Relaxed structures: amorphous Hf40Al20La20Zr20 oxide

A learned potential made each cell by melting and quenching, and DFT then relaxed it at 0 K.

A cell of the glass, with its volume free (Al7Hf14La7O63Zr7), relaxed in r2SCAN+rVV10:
98
Lattice="10.7472 0 0 0 10.7472 0 0 0 10.7472" pbc="T T T"
Hf 5.275 0.249 0.041
Al 7.569 2.423 0.068
O 4.259 8.89 0.145
O 6.207 7.037 0.313
O 8.353 0.904 0.439
O 9.582 9.293 0.426
Hf 7.945 8.049 0.54
La 5.413 4.696 0.556
Hf 10.358 0.454 0.695
O 9.444 6.727 0.834
Zr 2.524 9.96 0.802
La 10.016 4.454 0.882
O 6.734 9.808 0.974
O 7.738 3.766 1.207
O 1.427 5.957 1.204
O 1.649 1.252 1.28
Zr 0.277 7.879 1.396
O 4.188 0.089 1.761
O 4.355 2.906 1.816
Zr 2.499 3.635 2.021
O 3.794 5.579 2.032
O 0.732 9.815 2.024
O 2.641 8.25 2.189
La 5.113 8.393 2.405
O 0.469 3.324 2.545
Zr 7.793 0.137 2.612
O 9.77 0.885 2.615
O 7.791 8.198 2.615
O 6.861 1.851 2.83
O 6.199 5.636 2.782
Al 2.378 6.485 2.797
Hf 1.006 1.055 3.392
O 0.703 7.21 3.367
Zr 4.51 1.458 3.45
Hf 7.224 3.782 3.539
O 8.811 5.211 3.486
O 2.658 2.282 3.58
O 5.863 10.4 3.562
O 2.359 4.942 3.824
O 2.651 10.566 3.847
Hf 4.569 5.256 4.091
Hf 7.7 6.857 4.093
O 3.617 7.259 4.148
O 5.25 3.4 4.18
Hf 1.746 8.853 4.198
O 8.258 10.406 4.57
La 0.056 4.436 4.674
O 0.196 10.043 4.769
O 6.098 8.08 4.884
O 0.483 2.056 5.085
O 6.529 5.422 5.082
O 8.114 3.133 5.197
O 9.019 7.653 5.43
O 4.72 1.098 5.525
Hf 6.362 10.206 5.496
Al 9.377 9.479 5.608
O 2.163 8.251 6.033
O 4.285 5.618 6.176
Zr 4.173 7.752 6.221
O 4.797 9.595 6.591
Hf 0.484 1.026 6.742
O 0.811 4.938 6.744
Al 6.108 5.416 6.815
O 7.781 9.3 6.784
O 6.677 1.034 7.089
Zr 7.483 2.92 7.098
O 2.278 0.186 7.237
O 7.934 5.367 7.237
O 10.175 10.064 7.189
Hf 4.251 0.676 7.44
O 9.423 1.874 7.393
Hf 8.186 7.345 7.462
O 5.764 3.871 7.558
O 5.969 7.037 7.575
La 3.029 4.478 7.874
O 10.071 7.247 8.062
O 0.943 2.455 8.168
Al 0.092 5.672 8.161
O 3.583 7.974 8.207
La 1.327 8.751 8.239
O 3.537 2.325 8.371
La 8.099 10.658 8.63
Al 9.976 2.852 8.831
O 1.582 6.075 8.968
O 5.643 10.136 8.976
O 8.134 2.756 9.183
O 10.048 4.56 9.211
O 7.623 8.265 9.253
Hf 5.232 7.946 9.388
Hf 1.989 1.864 9.838
O 4.041 6.075 9.927
O 3.409 0.409 10.003
O 0.963 10.626 9.959
O 10.545 2.233 10.414
O 5.904 2.086 10.508
Al 2.382 6.435 10.457
O 1.637 8.124 10.599
O 2.368 3.667 10.65

A cell of the glass, with its volume free (Al7Hf14La7O63Zr7), relaxed in r2SCAN+rVV10:
98
Lattice="10.9444 0 0 0 10.9444 0 0 0 10.9444" pbc="T T T"
O 7.382 0.254 0.012
O 9.781 9.007 0.046
O 9.521 4.889 0.096
Hf 5.293 6.471 0.214
Hf 9.425 6.88 0.213
Hf 1.401 2.573 0.456
O 4.654 10.211 0.491
O 6.166 4.675 0.554
O 3.383 6.298 0.693
O 1.539 9.139 1.171
Hf 2.693 10.768 1.223
Zr 5.801 0.752 1.483
Hf 7.951 4.057 1.57
O 9.789 0.04 1.745
O 1.26 1.036 1.85
O 10.703 7.093 1.834
O 1.843 3.805 1.933
O 8.305 6.073 1.895
O 3.948 1.363 2.03
Hf 10.62 9.127 2.028
O 5.639 7.289 2.072
O 6.861 2.32 2.225
Al 7.34 7.389 2.53
O 8.565 8.646 2.626
La 3.078 7.581 2.737
O 9.441 3.435 2.774
O 3.288 9.911 2.957
O 6.579 4.619 3.297
O 5.742 0.15 3.421
La 10.438 1.333 3.612
La 10.23 5.529 3.642
Al 6.218 2.988 3.697
Hf 2.704 3.603 3.69
O 3.729 5.387 3.853
O 0.03 9.647 3.95
Hf 3.678 0.48 4.212
O 4.571 2.673 4.207
O 7.303 7.118 4.279
O 8.606 10.907 4.282
O 2.092 1.769 4.463
Hf 5.723 5.952 4.559
O 1.156 4.479 4.657
Zr 8.654 8.792 4.747
O 1.704 7.422 4.819
O 4.463 7.428 5.019
Zr 6.909 0.345 5.144
O 9.95 7.286 5.176
O 6.907 2.531 5.265
O 6.774 9.338 5.529
O 2.864 9.973 5.545
O 8.82 4.821 5.668
Hf 2.647 5.971 5.789
Zr 0.924 9.261 5.832
O 4.885 0.707 5.925
O 9.636 1.962 6.004
O 3.216 3.926 5.963
O 5.653 4.905 6.317
Zr 4.823 2.769 6.422
O 9.67 9.507 6.406
O 0.693 0.33 6.584
Hf 8.311 3.327 6.73
La 4.726 9.027 6.69
La 1.275 2.857 6.799
O 7.602 0.342 7.109
La 10.051 6.199 7.22
Hf 9.761 0.305 7.284
O 1.339 5.435 7.253
O 3.676 6.695 7.412
O 6.477 7.228 7.64
Al 5.274 6.001 7.709
O 0.789 8.334 7.678
O 10.201 3.685 7.754
O 3.474 2.308 7.921
O 6.34 2.573 7.878
O 7.988 4.408 8.576
O 9.083 7.783 8.734
O 4.563 10.755 8.751
Zr 6.839 0.692 8.929
O 8.834 1.442 8.942
Al 7.369 7.915 8.969
Al 10.647 8.617 9.13
O 6.68 9.534 9.113
O 10.418 10.395 9.069
O 5.046 5.185 9.244
Al 3.881 1.344 9.303
La 2.242 6.116 9.471
Zr 9.745 3.416 9.698
Hf 6.419 3.726 9.709
O 4.576 7.862 9.778
O 1.021 3.856 9.877
O 0.201 7.02 9.922
Al 5.058 9.491 9.91
O 5.376 1.915 10.169
O 2.604 1.2 10.475
O 7.31 7.185 10.596
Hf 9.399 0.168 10.771
O 7.939 2.942 10.796
O 10.511 1.911 10.901

A cell of the glass, with its volume free (Al7Hf14La7O63Zr7), relaxed in r2SCAN+rVV10:
98
Lattice="10.8384 0 0 0 10.8384 0 0 0 10.8384" pbc="T T T"
O 1.975 0.658 0.067
O 1.475 9 0.138
Al 5.95 1.188 0.241
Hf 5.051 6.826 0.275
O 0.001 4.178 0.436
O 6.876 5.971 0.587
Hf 1.056 2.265 0.714
O 2.769 3.57 0.713
O 9.919 9.904 0.763
Zr 8.747 4.745 0.918
O 9.15 7.041 0.967
Hf 8.917 0.983 1.1
Hf 1.678 5.372 1.131
O 7.044 0.059 1.283
O 8.103 2.92 1.35
O 3.422 6.338 1.259
Zr 0.037 8.106 1.348
La 3.391 10.079 1.32
O 5.158 8.246 1.745
O 5.023 1.67 1.767
La 7.497 8.466 1.808
O 10.528 1.872 2.087
Hf 3.874 3.232 2.438
O 0.403 6.291 2.429
O 2.347 1.77 2.588
O 1.882 8.521 2.627
O 5.312 4.596 2.738
O 8.768 4.915 2.908
O 2.482 4.703 3.104
O 8.769 0.244 3.172
La 6.406 0.738 3.555
O 6.603 6.806 3.595
La 4.074 6.885 3.578
O 9.89 8.55 3.614
Zr 6.963 4.751 3.888
O 4.089 10.439 3.875
Zr 10.159 5.933 4.137
O 0.981 0.039 4.162
O 7.092 9.328 4.339
La 10.118 1.923 4.361
Hf 1.001 8.884 4.369
Hf 2.711 0.994 4.464
O 0.172 4.207 4.521
O 3.81 2.835 4.57
O 7.059 2.802 4.607
Al 8.818 9.842 4.627
Hf 2.103 4.128 5.157
O 8.434 5.895 5.229
O 0.714 6.912 5.25
O 2.756 8.454 5.405
Hf 7.152 7.475 5.457
O 5.815 4.912 5.603
O 3.202 5.782 5.631
O 9.007 0.412 5.729
O 1.488 2.187 5.736
O 5.149 7.721 5.667
O 5.467 0.832 5.806
Hf 4.554 9.72 5.97
O 8.732 8.582 6.086
Zr 5.673 2.811 6.201
O 0.385 9.418 6.301
O 2.954 0.064 6.37
Al 2.126 7.046 6.427
O 1.468 4.34 7.064
Hf 4.833 5.954 7.141
Al 1.516 10.404 7.178
O 6.731 6.724 7.401
Al 1.014 2.543 7.509
O 4.304 3.87 7.485
Hf 10.044 8.289 7.541
O 10.114 2.994 7.611
O 6.945 2.735 7.714
O 3.364 7.184 7.742
O 5.358 9.597 7.733
O 0.872 7.056 7.82
O 0.653 0.824 7.995
La 8.9 1.096 7.955
O 9.19 6.768 8.595
O 1.742 9.442 8.599
La 10.807 4.953 8.782
O 9.715 9.733 8.798
O 1.833 2.852 9.141
O 5.264 5.68 9.256
Hf 7.36 6.428 9.279
Al 6.939 3.07 9.448
Zr 3.566 3.796 9.416
Al 5.314 9.342 9.424
Zr 2.174 7.606 9.462
O 8.069 4.452 9.688
O 2.508 5.465 9.776
O 6.568 8.178 10.049
Hf 0.472 10.485 9.955
O 7.52 1.491 10.081
O 4.003 8.294 10.101
O 5.325 2.852 10.172
O 10.302 1.415 10.395
O 4.971 10.736 10.402
O 0.71 6.744 10.729

A cell of the glass, with its volume free (Al7Hf14La7O63Zr7), relaxed in r2SCAN+rVV10:
98
Lattice="10.7626 0 0 0 10.7626 0 0 0 10.7626" pbc="T T T"
O 9.092 0.669 0.02
La 2.004 5.527 0.326
O 3.621 2.075 0.444
Hf 4.841 10.746 0.617
O 7.6 2.677 0.676
O 4.488 5.188 0.673
O 9.715 6.289 0.795
Al 10.438 10.207 0.964
Hf 8.645 4.611 1.084
Zr 5.536 3.353 1.161
O 1.004 8.907 1.256
O 9.047 9.11 1.263
O 6.052 9.382 1.346
Al 8.986 1.584 1.63
O 9.923 3.072 1.714
O 6.766 4.747 1.878
O 3.277 10.44 1.878
O 5.419 1.404 2.038
O 10.435 0.603 2.312
O 2.802 6.806 2.275
La 5.419 6.682 2.516
O 1.512 4.373 2.611
O 7.817 0.826 2.725
Hf 7.618 9.531 2.691
La 2.872 1.817 2.765
Hf 2.402 8.86 2.753
O 7.456 7.567 2.902
O 4.558 3.637 3.051
O 9.156 5 3.056
La 9.757 7.218 3.097
Al 6.184 1.152 3.634
Hf 10.555 3.656 3.572
O 4.187 8.591 3.723
Hf 2.113 5.775 3.902
O 9.297 9.455 4.002
O 1.536 10.119 4.054
O 1.151 2.151 4.33
O 1.392 7.643 4.291
Hf 10.322 0.349 4.426
O 4.335 0.953 4.433
O 6.781 2.599 4.434
O 6.378 10.244 4.387
O 9.433 2.282 4.555
O 6.025 5.743 4.588
Al 4.62 9.937 4.757
O 0.344 5.261 4.885
Hf 5.344 3.916 4.953
O 3.527 5.166 5.052
O 8.702 6.71 5.316
Hf 1.659 8.937 5.922
Hf 8.109 2.412 6.078
O 8.804 0.424 6.186
Zr 6.868 6.514 6.221
O 3.545 9.697 6.173
O 0.602 10.674 6.179
La 2.337 1.723 6.339
O 6.158 8.357 6.29
O 6.397 1.313 6.546
O 7.002 4.122 6.547
O 4.364 3.241 6.63
Hf 10.033 5.996 6.554
O 0.114 7.834 6.837
Zr 7.044 10.088 6.809
O 1.692 3.906 7.05
O 9.518 3.901 7.08
O 2.638 7.209 7.125
Zr 3.254 5.198 7.167
O 5.278 5.84 7.482
O 8.324 6.216 7.812
O 5.377 10.387 8.017
O 1.83 9.373 8.131
Zr 5.402 1.928 8.173
La 10.227 10.52 8.231
O 0.753 1.766 8.293
Zr 3.971 8.979 8.285
O 3.459 1.52 8.425
O 7.903 2.155 8.424
O 0.447 5.819 8.447
Al 1.135 7.519 8.396
O 8.122 9.49 8.354
Hf 0.261 3.738 8.567
Hf 7.795 4.339 8.584
O 3.313 5.085 9.133
O 5.882 3.671 9.302
O 5.173 7.799 9.437
O 10.698 8.513 9.53
Zr 5.182 5.815 9.58
O 9.368 4.037 9.8
Hf 2.16 1.567 9.91
O 2.283 7.535 9.851
La 8.529 7.742 10.042
O 6.038 1.041 10.066
Al 7.729 1.533 10.076
O 3.377 10.025 10.058
O 1.359 3.378 10.249
O 7.245 5.659 10.156
Al 1.657 9.162 10.271
O 0.881 0.072 10.469

A cell of the glass, with its volume free (Al7Hf14La7O63Zr7), relaxed in r2SCAN+rVV10:
98
Lattice="10.8357 0 0 0 10.8357 0 0 0 10.8357" pbc="T T T"
O 3.238 5.484 0.009
O 5.542 7.082 0.131
Hf 2.169 3.763 0.239
Zr 7.525 6.515 0.204
O 3.524 10.287 0.281
Al 7.927 1.136 0.381
O 0.899 1.974 0.357
O 7.805 8.559 0.442
O 3.586 2.299 0.518
O 7.992 4.491 0.639
O 0.549 10.176 0.581
O 6.575 0.034 0.775
Hf 10.049 4.353 1.189
Zr 2.126 9.079 1.236
O 9.539 6.455 1.251
Hf 4.491 5.994 1.498
O 8.929 0.178 1.694
O 7.352 2.268 1.744
O 5.089 4.086 1.822
Zr 0.13 0.799 1.863
O 1.172 4.131 1.981
Al 7.537 9.742 2.01
O 3.386 7.723 2.118
La 4.97 1.495 2.233
O 9.927 2.54 2.262
O 6.497 6.242 2.328
Zr 7.001 4.21 2.459
O 0.395 8.233 2.503
O 5.954 8.999 2.465
O 1.748 10.603 2.881
O 8.968 4.797 3.038
O 8.443 8.54 3.088
O 3.209 5.472 3.206
Hf 9.584 6.79 3.302
Hf 8.465 1.686 3.502
O 7.107 0.238 3.594
O 3.049 2.478 3.631
Al 3.156 7.143 3.78
Hf 1.873 4.135 3.898
Hf 6.54 7.777 3.859
O 10.171 0.429 3.96
O 6.916 3.083 4.104
Hf 0.468 9.378 4.097
O 0.353 5.784 4.196
O 4.446 0.22 4.319
O 4.693 7.269 4.593
O 8.023 6.581 4.703
O 2.045 8.059 4.784
Al 6.064 10.769 4.96
Hf 2.788 1.022 5.118
O 10.303 8.16 5.339
O 9.024 2.205 5.433
O 1.106 2.567 5.359
O 6.482 9.13 5.48
O 1.03 10.79 5.587
Al 10.584 1.386 5.654
O 2.214 5.099 5.719
La 7.877 4.387 5.91
Hf 0.767 6.622 6.052
O 6.149 0.99 6.355
O 3.432 2.297 6.562
La 4.29 8.488 6.566
O 9.776 5.893 6.769
O 3.125 10.402 6.757
O 6.488 6.375 6.967
La 8.314 7.883 6.98
Al 5.033 2.011 7.268
O 5.771 3.603 7.289
Zr 2.024 3.724 7.258
O 10.343 0.777 7.378
O 1.939 7.95 7.448
Zr 1.092 9.897 7.476
O 0.113 3.27 7.843
O 1.085 5.668 7.947
La 7.907 0.723 7.97
O 8.339 3.992 8.147
O 10.263 8.913 8.131
Hf 5.376 5.356 8.204
O 3.417 4.861 8.253
O 7.109 9.475 8.406
O 4.306 7.287 8.601
O 4.742 1.056 8.746
Zr 10.063 5.006 8.683
O 1.47 0.209 9.053
Hf 2.474 6.619 9.124
O 2.141 2.75 9.199
Hf 0.018 1.781 9.282
O 8.837 6.588 9.424
O 7.171 2.027 9.838
Al 7.709 3.67 9.804
O 6.464 4.999 9.775
Hf 3.171 1.038 9.869
O 9.308 0.632 9.989
O 9.594 3.331 10.181
La 5.649 9.266 10.258
O 0.585 4.963 10.399
O 1.682 7.928 10.446
La 9.981 8.688 10.419

A cell of the glass, with its volume free (Al7Hf14La7O63Zr7), relaxed in r2SCAN+rVV10:
98
Lattice="10.7954 0 0 0 10.7954 0 0 0 10.7954" pbc="T T T"
O 5.595 0.698 0.041
Hf 3.574 0.828 0.178
O 3.341 7.096 0.204
O 9.439 8.495 0.286
O 7.534 6.604 0.369
La 9.755 2.451 0.568
O 1.748 1.569 0.824
O 9.81 5.194 0.94
O 1.726 4.363 1.137
La 6.429 8.895 1.157
La 4.019 5.108 1.289
Hf 6.203 2.11 1.58
O 0.698 7.432 1.585
Hf 2.647 8.403 1.666
O 5.94 4.054 1.811
O 9.824 0.256 2.015
O 4.243 1.205 2.19
Hf 10.291 9.024 2.202
O 8.143 2.607 2.278
O 6.825 0.125 2.351
La 7.656 5.445 2.442
Zr 0.617 5.467 2.361
O 5.958 7.009 2.584
O 4.313 9.214 2.587
O 1.441 9.788 2.697
O 3.12 6.825 2.767
O 8.351 8.584 2.773
O 10.683 3.461 2.979
La 1.674 1.696 3.168
Zr 8.465 0.914 3.327
O 3.045 3.502 3.555
O 9.733 5.836 3.711
O 6.239 1.993 3.837
Zr 4.986 0.214 3.889
Hf 4.593 7.542 4.037
O 10.651 8.407 4.151
O 1.373 5.822 4.375
Al 7.76 8.821 4.396
O 5.99 9.149 4.49
O 10.749 0.447 4.726
O 4.596 5.556 4.655
O 3.029 0.384 4.752
Hf 9.901 4.039 4.769
O 8.759 2.275 4.953
O 8.114 10.465 4.964
Al 0.111 6.904 5.089
O 2.989 8.542 5.093
Hf 1.29 9.701 5.06
Zr 2.73 4.416 5.205
O 0.832 3.528 5.567
O 7.963 4.536 5.649
O 8.057 7.657 5.676
O 5.333 0.927 5.848
Zr 6.674 2.602 5.782
O 4.947 7.505 6.21
Hf 9.425 0.774 6.295
O 10.256 5.665 6.252
Al 5.067 5.691 6.377
O 0.756 8.018 6.41
O 5.478 3.908 6.67
Al 3.555 8.401 6.765
Zr 3.536 0.846 6.937
O 2.927 2.809 6.856
Hf 8.398 6.103 6.934
O 1.642 10.625 6.914
O 3.443 5.325 7.055
La 6.619 9.128 7.189
O 7.658 1.567 7.296
O 10.625 1.86 7.416
O 6.456 6.132 7.421
O 9.243 9.942 7.353
O 4.381 9.798 7.457
La 0.645 4.2 7.921
Al 1.001 7.975 8.163
O 5.047 1.873 8.346
O 2.769 7.914 8.273
Hf 4.094 3.728 8.42
O 8.335 7.691 8.641
Hf 0.759 0.682 8.735
O 8.613 5.231 8.887
O 0.269 6.603 8.987
O 2.71 0.964 9.051
O 0.486 9.408 9.058
Hf 6.744 1.327 9.207
O 2.408 4.344 9.299
Hf 9.203 9.556 9.334
O 7.259 10.189 9.307
Zr 6.565 6.248 9.433
O 5.498 7.986 9.529
O 0.568 2.696 9.704
O 5.197 4.92 9.676
Al 3.749 8.197 9.718
O 9.771 0.603 9.865
Hf 9.521 6.525 10.261
O 7.443 2.495 10.609
Al 2.031 3.177 10.638
O 3.837 2.872 10.683
O 3.313 9.587 10.774
